Relaxed structures from a DFT study of HF adsorbed on bare GaP(110)

They can include metastable forms and reference structures, such as a clean host or a free molecule. Learned potentials proposed many of the starting structures, and made any amorphous part.

A slab (FGa30HP30), relaxed in r2SCAN+rVV10 with the first 24 atoms held:
62
Lattice="11.5331 0 0 0 10.8735 0 0 0 25" pbc="T T F"
P 1.923 1.507 5
P 5.767 1.509 5
P 9.61 1.507 5
P 1.922 6.945 5.001
P 5.767 6.945 5
P 9.611 6.945 5.001
Ga 0 0.376 5.609
Ga 3.845 0.375 5.609
Ga 7.688 0.375 5.609
Ga 0 5.812 5.609
Ga 3.845 5.813 5.609
Ga 7.689 5.813 5.609
Ga 1.923 2.694 7.054
Ga 5.767 2.695 7.055
Ga 9.611 2.694 7.054
P 0 4.058 7.123
P 3.844 4.06 7.124
P 7.689 4.06 7.124
Ga 1.922 8.131 7.055
Ga 5.767 8.131 7.055
Ga 9.611 8.131 7.055
P 0 9.496 7.125
P 3.844 9.496 7.125
P 7.689 9.496 7.125
P 1.915 1.377 9.048
P 5.764 1.361 9.027
P 9.611 1.376 9.045
Ga 0.004 5.443 9.048
Ga 3.847 5.445 9.046
Ga 7.694 5.452 9.038
P 5.767 6.827 9.048
Ga 3.833 10.871 9.049
Ga 7.696 10.864 9.05
P 1.927 6.828 9.053
P 9.617 6.824 9.051
Ga 11.527 10.863 9.056
P 7.692 4.066 10.928
Ga 1.924 2.703 11.027
Ga 5.78 2.709 10.966
Ga 9.608 2.7 11.024
P -0.001 4.061 10.969
P 3.847 4.063 10.969
P 3.854 9.517 10.989
P 7.693 9.478 10.972
P 11.52 9.481 10.984
Ga 1.924 8.142 11.051
Ga 5.762 8.121 11.055
Ga 9.6 8.087 11.08
Ga 0.017 0.371 12.487
Ga 3.836 0.405 12.505
Ga 7.75 0.36 12.471
Ga 3.83 5.821 12.493
Ga 11.505 5.801 12.508
Ga 7.629 5.663 12.623
P 5.82 1.514 13.031
P 1.923 1.535 13.104
P 9.637 1.52 13.093
P 1.901 6.939 13.095
P 5.747 6.946 13.093
P 9.566 6.884 13.124
H 6.688 3.295 13.896
F 7.187 4.087 14.17

A slab (FGa30HP30), relaxed in r2SCAN+rVV10 with the first 24 atoms held:
62
Lattice="11.5331 0 0 0 10.8735 0 0 0 25" pbc="T T F"
P 1.923 1.507 5
P 5.767 1.509 5
P 9.61 1.507 5
P 1.922 6.945 5.001
P 5.767 6.945 5
P 9.611 6.945 5.001
Ga 0 0.376 5.609
Ga 3.845 0.375 5.609
Ga 7.688 0.375 5.609
Ga 0 5.812 5.609
Ga 3.845 5.813 5.609
Ga 7.689 5.813 5.609
Ga 1.923 2.694 7.054
Ga 5.767 2.695 7.055
Ga 9.611 2.694 7.054
P 0 4.058 7.123
P 3.844 4.06 7.124
P 7.689 4.06 7.124
Ga 1.922 8.131 7.055
Ga 5.767 8.131 7.055
Ga 9.611 8.131 7.055
P 0 9.496 7.125
P 3.844 9.496 7.125
P 7.689 9.496 7.125
Ga 0.003 0.007 9.049
Ga 3.846 0.009 9.046
Ga 7.694 0.016 9.037
P 5.766 1.39 9.048
Ga 3.833 5.434 9.048
Ga 7.695 5.428 9.05
P 1.914 6.814 9.048
P 5.763 6.798 9.027
P 9.611 6.812 9.045
P 1.927 1.392 9.053
P 9.616 1.387 9.051
Ga 11.526 5.425 9.054
P 7.69 9.504 10.928
P 7.691 4.043 10.973
P 11.518 4.044 10.983
P 3.853 4.081 10.989
Ga 1.922 8.14 11.027
Ga 5.778 8.147 10.965
Ga 9.607 8.137 11.024
P 3.845 9.5 10.969
P 11.53 9.498 10.97
Ga 1.923 2.705 11.051
Ga 5.761 2.685 11.055
Ga 9.598 2.651 11.08
Ga 3.828 0.384 12.493
Ga 11.504 0.365 12.508
Ga 0.015 5.807 12.485
Ga 3.834 5.842 12.505
Ga 7.747 5.798 12.471
Ga 7.626 0.227 12.622
P 5.818 6.954 13.031
P 9.563 1.447 13.124
P 1.899 1.504 13.095
P 5.744 1.51 13.093
P 1.92 6.972 13.104
P 9.635 6.957 13.093
H 6.685 8.736 13.901
F 7.193 9.525 14.17

A slab (FGa30HP30), relaxed in r2SCAN+rVV10 with the first 24 atoms held:
62
Lattice="11.5331 0 0 0 10.8735 0 0 0 25" pbc="T T F"
P 1.923 1.507 5
P 5.767 1.509 5
P 9.61 1.507 5
P 1.922 6.945 5.001
P 5.767 6.945 5
P 9.611 6.945 5.001
Ga 0 0.376 5.609
Ga 3.845 0.375 5.609
Ga 7.688 0.375 5.609
Ga 0 5.812 5.609
Ga 3.845 5.813 5.609
Ga 7.689 5.813 5.609
Ga 1.923 2.694 7.054
Ga 5.767 2.695 7.055
Ga 9.611 2.694 7.054
P 0 4.058 7.123
P 3.844 4.06 7.124
P 7.689 4.06 7.124
Ga 1.922 8.131 7.055
Ga 5.767 8.131 7.055
Ga 9.611 8.131 7.055
P 0 9.496 7.125
P 3.844 9.496 7.125
P 7.689 9.496 7.125
Ga 3.843 0.009 9.046
Ga 7.685 0.007 9.049
Ga 11.528 0.016 9.037
P 1.922 1.39 9.048
Ga 3.855 5.434 9.048
Ga 11.526 5.427 9.048
P 1.925 6.797 9.027
P 5.775 6.814 9.048
P 9.611 6.812 9.045
P 5.762 1.392 9.053
P 9.605 1.387 9.051
Ga 7.696 5.426 9.055
P 11.53 9.504 10.928
P 7.702 4.045 10.984
P 11.529 4.042 10.972
P 3.835 4.081 10.989
Ga 1.909 8.147 10.965
Ga 5.766 8.14 11.027
Ga 9.614 8.137 11.024
P 3.842 9.5 10.969
P 7.69 9.498 10.97
Ga 1.927 2.685 11.054
Ga 5.764 2.705 11.051
Ga 9.623 2.651 11.08
Ga 3.86 0.384 12.493
Ga 7.717 0.365 12.508
Ga 3.852 5.842 12.505
Ga 7.672 5.807 12.485
Ga 11.473 5.798 12.471
Ga 0.061 0.228 12.622
P 1.869 6.954 13.031
P 9.657 1.447 13.124
P 1.943 1.51 13.093
P 5.788 1.504 13.095
P 5.766 6.972 13.104
P 9.585 6.956 13.092
H 0.997 8.736 13.902
F 0.49 9.525 14.169
